Relaxed structures: Fm-3m Ni(111) on C2/c SnNb2O6(001)

8 cells of Ni(111) on 1 of SnNb2O6(001), with [10-1] along [010]; the film is strained by +0.5% and −0.6% in the plane and +0.1% along its normal. The learned potential PET-MAD placed the film on the substrate, for up to three pairs of terminations. DFT then relaxed up to 6 Å on each side of the interface, with the rest of the substrate held and the rest of the film rigid, and the same atoms of each slab alone.

The interface (Nb14Ni48O42Sn7), relaxed in r2SCAN+rVV10:
111
Lattice="4.8764 0 0 -2.4382 8.5403 0 0 0 44.8" pbc="T T F"
O 0.648 2.145 7.225
O -0.131 6.456 7.299
O 2.381 4.908 7.663
Sn 4.084 0.701 8.155
Nb 1.283 3.506 8.255
Nb -1.151 6.063 8.618
O -0.266 4.173 9.079
O -1.987 7.752 9.053
O 2.352 2.575 9.41
O -0.299 1.609 10.149
O 0.162 6.475 10.16
O 2.635 5.002 10.578
Nb 3.7 3.211 10.812
Sn 1.138 0.257 11.077
Nb 1.243 5.94 11.55
O 0.291 4.008 11.758
O 2.051 7.573 11.983
O 2.655 2.645 12.192
O -0.203 6.342 12.935
O 0.387 1.471 13.069
O 2.131 5.026 13.385
Nb 1.17 3.12 13.531
Sn 3.736 0.219 13.944
Nb -1.268 5.859 14.356
O -0.307 3.953 14.503
O -2.051 7.508 14.818
O 2.236 2.637 14.952
O 0.203 6.293 15.71
O -0.387 1.422 15.844
O 2.745 4.977 16.159
Nb 3.706 3.071 16.306
Sn 1.141 0.171 16.718
Nb 1.268 5.81 17.131
O 0.307 3.904 17.277
O 2.051 7.459 17.593
O 2.641 2.588 17.727
O -0.203 6.244 18.485
O 0.387 1.374 18.619
O 2.131 4.928 18.934
Nb 1.17 3.023 19.081
Sn 3.736 0.122 19.493
Nb -1.268 5.761 19.906
O -0.307 3.856 20.052
O -2.051 7.41 20.367
O 2.235 2.54 20.501
O 0.17 6.21 21.281
O 4.486 1.334 21.414
O 2.725 4.881 21.696
Nb 3.696 2.982 21.862
Sn 1.135 0.073 22.267
Nb 1.267 5.734 22.683
O 0.272 3.828 22.859
O 2.094 7.355 23.119
O 2.63 2.479 23.29
O -0.091 6.343 24.147
O 0.377 1.258 24.265
O 2.139 4.808 24.397
Nb 1.179 2.897 24.641
Sn 3.563 0.041 25.064
Nb -1.295 5.602 25.341
O -0.206 3.941 25.515
O 2.425 7.126 25.909
O 2.316 2.615 26.153
Ni 3.661 1.868 27.512
Ni -0.009 4.072 27.502
Ni 1.267 6.204 27.517
Ni 2.498 8.315 27.542
Ni 1.184 1.9 27.569
Ni 2.435 4.064 27.582
Ni 0.03 8.3 27.627
Ni -1.142 6.181 27.706
Ni -0.01 1.194 29.498
Ni 2.433 1.193 29.588
Ni 1.217 3.33 29.577
Ni 3.668 3.32 29.563
Ni 2.448 5.445 29.575
Ni 0.04 5.461 29.559
Ni -1.21 7.617 29.622
Ni 1.234 7.599 29.593
Ni 1.216 0.493 31.578
Ni 3.663 0.484 31.569
Ni 0.002 2.61 31.564
Ni 2.443 2.617 31.575
Ni -1.211 4.747 31.571
Ni 1.222 4.746 31.567
Ni 0.007 6.88 31.582
Ni 2.441 6.882 31.581
Ni 1.23 1.895 33.577
Ni 3.668 1.895 33.577
Ni 0.011 4.03 33.577
Ni 2.449 4.03 33.577
Ni -1.208 6.165 33.577
Ni 1.23 6.165 33.577
Ni 0.011 8.3 33.577
Ni 2.449 8.3 33.577
Ni 0.011 1.183 35.581
Ni 2.449 1.183 35.581
Ni 1.23 3.318 35.581
Ni 3.668 3.318 35.581
Ni 0.011 5.453 35.581
Ni 2.449 5.453 35.581
Ni -1.208 7.588 35.581
Ni 1.23 7.588 35.581
Ni 1.23 0.471 37.585
Ni 3.668 0.471 37.585
Ni 0.011 2.606 37.585
Ni 2.449 2.606 37.585
Ni -1.208 4.741 37.585
Ni 1.23 4.741 37.585
Ni 0.011 6.876 37.585
Ni 2.449 6.876 37.585

The strained slab of Fm-3m Ni(111) alone (Ni48), relaxed in r2SCAN+rVV10:
48
Lattice="4.8764 0 0 -2.4382 8.5403 0 0 0 23.04" pbc="T T F"
Ni 1.198 1.95 6.526
Ni 3.636 1.95 6.526
Ni -0.021 4.085 6.526
Ni 2.417 4.085 6.526
Ni -1.24 6.22 6.526
Ni 1.198 6.22 6.526
Ni -0.021 8.355 6.526
Ni 2.417 8.355 6.526
Ni -0.021 1.233 8.509
Ni 2.417 1.233 8.509
Ni 1.198 3.368 8.509
Ni 3.636 3.368 8.509
Ni -0.022 5.503 8.509
Ni 2.417 5.503 8.509
Ni -1.241 7.638 8.509
Ni 1.198 7.638 8.509
Ni 1.198 0.519 10.509
Ni 3.636 0.519 10.509
Ni -0.021 2.654 10.509
Ni 2.417 2.654 10.509
Ni -1.24 4.79 10.509
Ni 1.198 4.79 10.509
Ni -0.021 6.925 10.509
Ni 2.417 6.925 10.509
Ni 1.201 1.942 12.522
Ni 3.639 1.942 12.522
Ni -0.018 4.077 12.522
Ni 2.42 4.077 12.522
Ni -1.238 6.213 12.522
Ni 1.201 6.213 12.522
Ni -0.019 8.348 12.522
Ni 2.42 8.348 12.522
Ni -0.019 1.231 14.526
Ni 2.42 1.231 14.526
Ni 1.201 3.366 14.526
Ni 3.639 3.366 14.526
Ni -0.018 5.501 14.526
Ni 2.42 5.501 14.526
Ni -1.238 7.636 14.526
Ni 1.201 7.636 14.526
Ni 1.201 0.519 16.53
Ni 3.639 0.519 16.53
Ni -0.018 2.654 16.53
Ni 2.42 2.654 16.53
Ni -1.238 4.789 16.53
Ni 1.201 4.789 16.53
Ni -0.019 6.924 16.53
Ni 2.42 6.924 16.53
